Relaxed crystal structures

Ni2V8O15 (C2/c), relaxed in r2SCAN+U:
{"group": "C2/c", "cell": {"a": 9.662, "b": 5.001, "c": 20.656, "beta": 94.21}, "sites": [["Ni", "8f", 0.1601, 0.2416, 0.1303], ["V", "8f", 0.0379, 0.2632, 0.9715], ["V", "8f", 0.0607, 0.2578, 0.8301], ["V", "8f", 0.14, 0.2548, 0.2701], ["V", "8f", 0.243, 0.2544, 0.5714], ["O", "4e", 0, 0.9416, 0.25], ["O", "8f", 0.0288, 0.4073, 0.1898], ["O", "8f", 0.0699, 0.1145, 0.6094], ["O", "8f", 0.1029, 0.4364, 0.0476], ["O", "8f", 0.1289, 0.0925, 0.4886], ["O", "8f", 0.1619, 0.4105, 0.9118], ["O", "8f", 0.1909, 0.062, 0.3497], ["O", "8f", 0.2308, 0.4032, 0.7859]]}

Bi3V16O32 (P1), relaxed in r2SCAN+U:
{"group": "P1", "cell": {"a": 7.086, "b": 8.34, "c": 10.25, "alpha": 99.89, "beta": 99.17, "gamma": 96.52}, "sites": [["Bi", "1a", 0.0066, 0.009, 0.0095], ["Bi", "1a", 0.0146, 0.7591, 0.7317], ["Bi", "1a", 0.0279, 0.4983, 0.4607], ["V", "1a", 0.2024, 0.4494, 0.9522], ["V", "1a", 0.2044, 0.2005, 0.7076], ["V", "1a", 0.1996, 0.9545, 0.4532], ["V", "1a", 0.2049, 0.7039, 0.2031], ["V", "1a", 0.4867, 0.8233, 0.9896], ["V", "1a", 0.4918, 0.5753, 0.7389], ["V", "1a", 0.4897, 0.322, 0.486], ["V", "1a", 0.4935, 0.0765, 0.2366], ["V", "1a", 0.5397, 0.1856, 0.9838], ["V", "1a", 0.5377, 0.4316, 0.2313], ["V", "1a", 0.5375, 0.9353, 0.7292], ["V", "1a", 0.5415, 0.687, 0.4772], ["V", "1a", 0.8239, 0.3085, 0.7603], ["V", "1a", 0.8295, 0.5524, 0.0118], ["V", "1a", 0.8254, 0.0611, 0.5151], ["V", "1a", 0.8241, 0.8055, 0.2651], ["O", "1a", 0.0564, 0.2331, 0.8582], ["O", "1a", 0.053, 0.4945, 0.1008], ["O", "1a", 0.0586, 0.9746, 0.6148], ["O", "1a", 0.0569, 0.7182, 0.3632], ["O", "1a", 0.3013, 0.4285, 0.7868], ["O", "1a", 0.305, 0.1756, 0.5387], ["O", "1a", 0.3134, 0.6798, 0.0315], ["O", "1a", 0.3024, 0.9314, 0.2905], ["O", "1a", 0.3574, 0.5258, 0.5433], ["O", "1a", 0.351, 0.0154, 0.0371], ["O", "1a", 0.3587, 0.7735, 0.7946], ["O", "1a", 0.3775, 0.2797, 0.2954], ["O", "1a", 0.3853, 0.3658, 0.0466], ["O", "1a", 0.3906, 0.1147, 0.7937], ["O", "1a", 0.3884, 0.8578, 0.5447], ["O", "1a", 0.3981, 0.6086, 0.297], ["O", "1a", 0.6321, 0.901, 0.1692], ["O", "1a", 0.6388, 0.3957, 0.6712], ["O", "1a", 0.64, 0.651, 0.924], ["O", "1a", 0.6392, 0.1424, 0.4239], ["O", "1a", 0.6566, 0.2386, 0.1695], ["O", "1a", 0.6698, 0.9827, 0.9242], ["O", "1a", 0.6701, 0.7361, 0.6724], ["O", "1a", 0.6736, 0.4922, 0.4254], ["O", "1a", 0.7193, 0.5753, 0.1798], ["O", "1a", 0.7202, 0.333, 0.9263], ["O", "1a", 0.7286, 0.082, 0.6827], ["O", "1a", 0.7139, 0.8292, 0.4351], ["O", "1a", 0.9703, 0.7892, 0.104], ["O", "1a", 0.9697, 0.5325, 0.8556], ["O", "1a", 0.9735, 0.2777, 0.6096], ["O", "1a", 0.9733, 0.0148, 0.3682]]}
